Relaxed point defects in In2SnTe (I-42d)

Each is one defect in a periodic cell, named by the atoms that it adds and removes. Nearby atoms may have rearranged, and its site needn't be the most stable one. Unless it was free, the lattice is the bulk crystal's, which may come from another functional.

Zn in place of one In atom (In63Sn32Te32Zn, charge -1), relaxed in r2SCAN+rVV10:
128
Lattice="13.1308 13.1308 0 -13.1308 13.1308 0 0 13.1308 13.3143" pbc="T T T"
Sn -0.018 6.543 0.024
Sn -6.568 6.57 0
Te 3.272 9.835 0.003
Te -9.851 9.855 0.001
Sn -6.58 13.139 -0.001
Sn -0.005 13.132 0.001
Sn 6.566 13.137 0.007
Sn -6.572 19.695 0.009
Sn 0.002 19.706 0.004
Te -3.273 22.992 0.013
Te -9.913 16.35 0.071
Sn -12.995 13.308 0.174
In -8.109 18.027 1.635
In -1.469 24.689 1.628
In -1.485 4.857 1.704
In -5.062 8.206 1.672
In 1.504 8.185 1.67
In -8.103 11.525 1.69
In -1.516 11.484 1.664
In 5.053 11.485 1.662
Zn -11.453 14.774 1.676
In -5.071 14.776 1.668
In 1.504 14.773 1.667
In 8.084 14.771 1.672
In -1.515 18.06 1.663
In 5.055 18.055 1.667
In -5.058 21.345 1.662
In 1.509 21.354 1.667
Sn -13.008 16.246 3.157
Sn -0.005 9.844 3.329
Sn 6.555 9.849 3.336
Sn -6.579 9.863 3.325
Te -3.29 13.123 3.333
Te 3.276 13.121 3.334
Te -9.902 13.186 3.271
Sn -6.594 16.417 3.329
Sn -0.01 16.418 3.333
Sn 6.56 16.412 3.333
Te -9.856 19.67 3.335
Te -3.294 19.686 3.335
Te 3.277 19.689 3.334
Te 9.855 19.674 3.323
Sn -0.022 23 3.313
Te -3.285 26.254 3.342
In -11.574 17.862 4.918
In -1.589 28.086 4.935
In -1.648 8.333 4.997
In 1.635 11.347 5
In -4.929 11.35 5
In -8.246 14.886 4.974
In -1.649 14.904 5.003
In 4.919 14.906 5.003
In -4.942 17.908 4.991
In 1.638 17.917 5.002
In 8.207 17.918 4.998
In -8.225 21.458 4.986
In -1.642 21.478 4.987
In 4.918 21.477 4.997
In -4.927 24.492 4.989
In 1.648 24.513 4.951
Sn -9.878 16.435 6.619
Te 13.13 19.678 6.643
Sn 3.264 22.996 6.646
Te -0.009 26.254 6.644
Sn -3.26 29.536 6.637
Sn -3.28 9.853 6.665
Te -0.005 13.122 6.667
Sn -3.291 16.419 6.667
Sn 3.273 16.409 6.674
Te -6.575 19.688 6.656
Te -0.012 19.685 6.662
Te 6.555 19.688 6.66
Sn -9.847 22.979 6.667
Sn -3.29 22.981 6.657
Te -6.577 26.249 6.665
Te 6.558 26.259 6.656
In -1.777 11.486 8.341
In -4.789 14.765 8.337
In -8.364 18.043 8.303
In -1.774 18.045 8.34
In 4.782 18.054 8.335
In -11.375 21.338 8.321
In -4.799 21.334 8.32
In 1.772 21.336 8.321
In 8.333 21.338 8.323
In -8.363 24.63 8.344
In -1.773 24.623 8.313
In 4.782 24.62 8.318
In -4.788 27.908 8.307
In 1.775 27.903 8.295
In -1.781 31.19 8.315
In 1.77 14.766 8.351
Te -0.014 16.397 10.007
Sn -9.852 19.702 9.98
Sn -3.294 19.698 9.99
Sn 3.255 19.684 10.005
Sn 9.846 19.703 9.99
Te -6.573 22.971 9.987
Te -0.01 22.968 9.989
Te 6.554 22.972 9.989
Sn -9.881 26.244 10.031
Sn -3.292 26.262 9.98
Sn 3.269 26.268 9.98
Sn 9.863 26.273 10.015
Te -6.573 29.527 9.991
Te -0.002 29.533 9.977
Te 6.552 29.538 9.982
Te 0.002 36.112 10.006
In 4.916 21.194 11.65
In 1.637 24.749 11.647
In -1.647 27.767 11.644
In 4.922 27.761 11.645
In -4.933 31.321 11.646
In 1.635 31.322 11.645
In -1.592 14.578 11.721
In -4.927 18.177 11.656
In 1.642 18.152 11.693
In -8.22 21.209 11.657
In -1.639 21.185 11.661
In -11.567 24.803 11.736
In -4.936 24.758 11.653
In 8.207 24.751 11.655
In -8.248 27.789 11.675
In -1.647 34.345 11.654
Te -3.29 22.969 13.309
Te -3.289 29.539 13.312
Te 3.278 29.537 13.311
Te 9.836 29.53 13.304

Zn in place of one In atom (In63Sn32Te32Zn, atomic moments summing to 0.6 μB), relaxed in r2SCAN+rVV10:
128
Lattice="13.1308 13.1308 0 -13.1308 13.1308 0 0 13.1308 13.3143" pbc="T T T"
Sn -0.007 6.534 0.009
Te -9.837 9.849 0.002
Sn 6.565 13.133 0.002
Sn 0.003 19.706 0.003
Te -3.256 22.994 0.01
Te -9.897 16.338 0.068
Sn -13.01 13.306 0.166
In -8.096 18.031 1.632
In -1.472 24.691 1.64
In -1.485 4.869 1.697
In -5.06 8.212 1.665
In 1.507 8.188 1.66
In -8.095 11.521 1.686
In -1.508 11.482 1.66
In 5.055 11.485 1.661
Zn -11.437 14.762 1.66
In -5.058 14.775 1.661
In 1.508 14.775 1.662
In 8.077 14.78 1.665
In -1.51 18.061 1.663
In 5.054 18.059 1.667
In -5.051 21.35 1.654
In 1.509 21.358 1.667
Sn -13.02 16.225 3.135
Te -3.279 6.549 3.311
Sn 0 9.836 3.325
Sn 6.555 9.839 3.332
Sn -6.574 9.86 3.325
Te -3.282 13.119 3.322
Te 3.278 13.12 3.327
Te 9.829 13.122 3.336
Te -9.912 13.176 3.258
Sn -6.582 16.411 3.323
Sn -0.003 16.416 3.332
Sn 6.561 16.415 3.333
Te -9.861 19.661 3.322
Te -3.293 19.687 3.328
Te 3.273 19.693 3.33
Sn -0.017 22.999 3.319
In -11.566 17.853 4.901
In -1.596 28.075 4.929
In -1.643 8.325 4.992
In -4.92 11.353 4.994
In 1.64 11.35 4.992
In -8.239 14.878 4.961
In -1.64 14.897 4.997
In 4.921 14.902 4.998
In -4.931 17.913 4.988
In 1.643 17.922 4.998
In 8.217 17.922 4.991
In -8.227 21.451 4.983
In -1.638 21.472 4.988
In 4.922 21.475 4.993
In -4.931 24.488 4.991
In 1.651 24.516 4.962
Sn -9.879 16.415 6.611
Te -13.117 19.667 6.629
Sn 3.269 22.987 6.646
Te -0.008 26.255 6.642
Sn -3.257 29.534 6.629
Sn -3.274 9.849 6.66
Te -6.561 13.126 6.653
Te 0.008 13.12 6.665
Sn -3.282 16.412 6.662
Sn 3.278 16.408 6.669
Te -6.568 19.684 6.65
Te -0.001 19.684 6.661
Te 6.568 19.689 6.653
Sn -9.85 22.974 6.662
Sn -3.288 22.976 6.655
Te -6.569 26.25 6.663
In -1.764 11.486 8.335
In -4.782 14.767 8.333
In 1.778 14.767 8.345
In -1.766 18.048 8.333
In -8.368 18.053 8.291
In 4.795 18.058 8.323
In -11.377 21.34 8.321
In -4.795 21.333 8.319
In 1.779 21.331 8.324
In 8.34 21.338 8.318
In -8.357 24.632 8.336
In -1.773 24.624 8.313
In 4.788 24.622 8.313
In -4.78 27.91 8.304
In 1.775 27.901 8.3
In -1.773 31.193 8.305
Sn -3.258 13.132 10.013
Te -0.01 16.395 9.998
Sn -9.856 19.697 9.977
Sn -3.288 19.69 9.988
Sn 3.268 19.674 10.002
Sn 9.859 19.702 9.982
Te -13.121 22.994 10.009
Te -6.573 22.968 9.979
Te -0.007 22.967 9.979
Te 6.559 22.971 9.979
Sn -9.868 26.247 10.028
Sn -3.289 26.26 9.981
Sn 3.276 26.263 9.981
Te -6.562 29.534 9.979
Te -0.002 29.534 9.971
Te 6.544 29.535 9.962
In -4.933 18.175 11.646
In -8.212 21.207 11.648
In 4.923 21.199 11.643
In -4.93 24.75 11.65
In 1.639 24.745 11.645
In -1.64 27.769 11.641
In 4.923 27.768 11.643
In -4.921 31.321 11.639
In 1.635 31.318 11.645
In -1.634 34.353 11.648
In -1.593 14.601 11.714
In 1.657 18.136 11.689
In -1.63 21.189 11.652
In 8.209 24.746 11.653
In -11.543 24.808 11.746
In -8.224 27.795 11.665
Sn -6.568 19.696 13.311
Sn 6.565 19.693 13.312
Te -3.279 22.962 13.306
Te 3.283 22.964 13.312
Sn -6.573 26.264 13.31
Sn 0 26.26 13.312
Te -3.279 29.538 13.309
Te 3.283 29.539 13.31
Te 9.84 29.536 13.303
